Relaxed crystal structures

NaMn2F6 (Cmmm), relaxed in r2SCAN+U:
{"group": "Cmmm", "cell": {"a": 6.808, "b": 7.029, "c": 9.687}, "sites": [["Mn", "2a", 0, 0, 0], ["Mn", "4k", 0, 0, 0.3318], ["Mn", "2c", 0.5, 0, 0.5], ["Na", "4l", 0, 0.5, 0.1628], ["F", "4g", 0.2663, 0, 0], ["F", "8n", 0, 0.1823, 0.1623], ["F", "8o", 0.3084, 0, 0.3588], ["F", "4j", 0, 0.1963, 0.5]]}

Mn5F12 (R-3), relaxed in r2SCAN+U:
{"group": "R-3", "cell": {"a": 5.32, "c": 27.201}, "sites": [["Mn", "3a", 0, 0, 0], ["Mn", "6c", 0, 0, 0.4145], ["Mn", "6c", 0, 0, 0.1623], ["F", "18f", 0.2468, 0.9349, 0.039], ["F", "18f", 0.0011, 0.6519, 0.1259]]}

NaMn2F6 (R3), relaxed in r2SCAN+U:
{"group": "R3", "cell": {"a": 5.408, "c": 27.404}, "sites": [["Mn", "3a", 0, 0, 0], ["Mn", "3a", 0, 0, 0.1624], ["Mn", "3a", 0, 0, 0.8457], ["Mn", "3a", 0, 0, 0.5857], ["Na", "3a", 0, 0, 0.7307], ["Na", "3a", 0, 0, 0.4225], ["F", "9b", 0.2482, 0.9509, 0.0378], ["F", "9b", 0.3614, 0.3145, 0.1277], ["F", "9b", 0.3102, 0.9739, 0.2094], ["F", "9b", 0.308, 0.2414, 0.9617]]}

KMn2F7 (C2/c), relaxed in r2SCAN+U:
{"group": "C2/c", "cell": {"a": 12.809, "b": 7.664, "c": 7.463, "beta": 124.56}, "sites": [["K", "4a", 0, 0, 0], ["Mn", "4b", 0, 0.5, 0], ["Mn", "4c", 0.25, 0.25, 0], ["F", "4e", 0, 0.4206, 0.25], ["F", "8f", 0.1184, 0.3337, 0.6715], ["F", "8f", 0.1342, 0.3168, 0.0688], ["F", "8f", 0.1727, 0.039, 0.9166]]}

AgMn2F6 (R3), relaxed in r2SCAN+U:
{"group": "R3", "cell": {"a": 5.475, "c": 28.175}, "sites": [["Mn", "3a", 0, 0, 0], ["Mn", "3a", 0, 0, 0.1714], ["Mn", "3a", 0, 0, 0.8492], ["Mn", "3a", 0, 0, 0.5889], ["Ag", "3a", 0, 0, 0.7296], ["Ag", "3a", 0, 0, 0.4273], ["F", "9b", 0.2333, 0.9346, 0.0378], ["F", "9b", 0.3516, 0.2934, 0.1342], ["F", "9b", 0.3167, 0.9743, 0.2129], ["F", "9b", 0.3116, 0.2354, 0.9631]]}
